Relaxed structures from a DFT study of the aqueous cleavage of the B-O bond of [B(OH)3-OSiH3]⁻ (a cluster model of borosilicate glass) by F⁻; 3 further explicit waters

They can include metastable forms and fragments. Learned potentials proposed many of the starting structures.

The reactants' complex (1 B, 1 F, 12 H, 7 O and 1 Si atoms, charge -2, singlet), relaxed in B3LYP-D4 in a continuum of water:
22
pbc="F F F"
O 2.318 -1.257 0.981
B 1.266 -0.432 0.355
O 1.208 -0.753 -1.075
O 1.52 1.015 0.512
O -0.069 -0.756 0.945
Si -0.537 -2.236 1.467
F -1.989 2.03 -1.631
O -1.149 -0.322 -2.464
O -2.049 1.206 0.862
O 0.485 2.855 -1.281
H 2.459 -1.001 1.903
H 2.017 -0.476 -1.528
H 1.463 1.287 1.438
H -0.229 -3.308 0.483
H -2.008 -2.19 1.671
H 0.094 -2.607 2.762
H -1.484 0.565 -2.169
H -0.309 -0.45 -1.967
H -1.336 0.531 0.884
H 0.839 2.197 -0.638
H -0.455 2.573 -1.43
H -2.054 1.529 -0.078

The products' complex (1 B, 1 F, 12 H, 7 O and 1 Si atoms, charge -2, singlet), relaxed in B3LYP-D4 in a continuum of water:
22
pbc="F F F"
O 0.158 1.94 1.796
B -0.072 2.041 0.359
O 0.655 1.043 -0.42
O -1.536 1.985 0.186
O 0.315 -1.482 0.47
Si 1.272 -1.941 1.674
F 0.4 3.334 -0.144
O -2.204 -0.662 0.806
O 0.343 -2.13 -2.112
O -0.183 0.592 -2.915
H 1.092 1.767 1.973
H 0.529 0.127 -0.054
H -1.763 2.08 -0.749
H 0.529 -2.195 2.951
H 2.022 -3.206 1.383
H 2.318 -0.921 2.013
H -2.072 0.292 0.606
H -1.28 -1.03 0.716
H 0.363 -1.938 -1.13
H 0.144 -1.256 -2.507
H 0.109 0.828 -1.987
H -1.142 0.732 -2.915

An intermediate (1 B, 1 F, 12 H, 7 O and 1 Si atoms, charge -2, singlet), relaxed in B3LYP-D4 in a continuum of water:
22
pbc="F F F"
O -2.046 1.116 2.878
B -1.165 0.543 1.972
O -1.562 -0.675 1.479
O -0.021 1.205 1.65
O 1.588 0.282 -0.125
Si 3.191 0.28 0.015
F -1.372 -1.161 -2.442
O 0.021 -1.837 -0.319
O 0.254 0.941 -2.399
O -3.293 -0.326 -0.885
H -1.736 1.979 3.19
H -0.935 -1.115 0.835
H 0.603 0.793 0.957
H 3.755 -1.089 0.24
H 3.674 1.117 1.159
H 3.879 0.81 -1.205
H -0.497 -1.649 -1.149
H 0.7 -1.103 -0.284
H 0.783 0.741 -1.584
H -0.371 0.176 -2.465
H -2.871 -0.39 -0.009
H -2.58 -0.639 -1.509

A reactant or product on its own (1 B, 6 H, 4 O and 1 Si atoms, charge -1, singlet), relaxed in B3LYP-D4 in a continuum of water:
12
pbc="F F F"
O 1.866 -0.916 0.755
B 0.52 -0.709 0.184
O 0.493 -0.813 -1.287
O -0.373 -1.738 0.744
O 0.063 0.669 0.531
Si -1.081 1.557 -0.217
H 2.458 -0.204 0.475
H 0.748 -1.704 -1.563
H -0.319 -1.74 1.709
H -2.317 0.776 -0.502
H -0.611 2.137 -1.506
H -1.446 2.687 0.677
